Relaxed crystal structures

YbCl2 (P-3m1), relaxed in HSE06+D3:
{"group": "P-3m1", "cell": {"a": 4.103, "c": 5.582}, "sites": [["Yb", "1a", 0, 0, 0], ["Cl", "2d", "1/3", "2/3", 0.2525]]}

Sr3YbCl8 (Pm-3m), no spin, relaxed in HSE06+D3:
{"group": "Pm-3m", "cell": {"a": 6.846}, "sites": [["Yb", "1a", 0, 0, 0], ["Sr", "3c", 0, 0.5, 0.5], ["Cl", "8g", 0.2467, 0.2467, 0.2467]]}

CdCl2 (P-3m1), relaxed in HSE06+D3:
{"group": "P-3m1", "cell": {"a": 3.835, "c": 5.718}, "sites": [["Cd", "1a", 0, 0, 0], ["Cl", "2d", "1/3", "2/3", 0.2484]]}

SnCl2 (P-3m1), relaxed in HSE06+D3:
{"group": "P-3m1", "cell": {"a": 4.252, "c": 5.609}, "sites": [["Sn", "1a", 0, 0, 0], ["Cl", "2d", "1/3", "2/3", 0.259]]}

SrI2 (P-3m1), relaxed in HSE06+D3:
{"group": "P-3m1", "cell": {"a": 4.689, "c": 6.749}, "sites": [["Sr", "1a", 0, 0, 0], ["I", "2d", "1/3", "2/3", 0.2662]]}

MgH2 (P-3m1), relaxed in r2SCAN:
{"group": "P-3m1", "cell": {"a": 3.004, "c": 4.618}, "sites": [["Mg", "1a", 0, 0, 0], ["H", "2d", "1/3", "2/3", 0.1993]]}

CaH2 (P-3m1), relaxed in HSE06+D3:
{"group": "P-3m1", "cell": {"a": 3.574, "c": 3.834}, "sites": [["Ca", "1a", 0, 0, 0], ["H", "2d", "1/3", "2/3", 0.2386]]}

HgF2 (P-3m1), relaxed in r2SCAN+D4:
{"group": "P-3m1", "cell": {"a": 3.667, "c": 3.739}, "sites": [["Hg", "1a", 0, 0, 0], ["F", "2d", "1/3", "2/3", 0.2521]]}

ZnCl2 (P-3m1), relaxed in HSE06+D3:
{"group": "P-3m1", "cell": {"a": 3.537, "c": 5.739}, "sites": [["Zn", "1a", 0, 0, 0], ["Cl", "2d", "1/3", "2/3", 0.2366]]}

PbBr2 (P-3m1), relaxed in HSE06+D3:
{"group": "P-3m1", "cell": {"a": 4.404, "c": 6.094}, "sites": [["Pb", "1a", 0, 0, 0], ["Br", "2d", "1/3", "2/3", 0.2696]]}
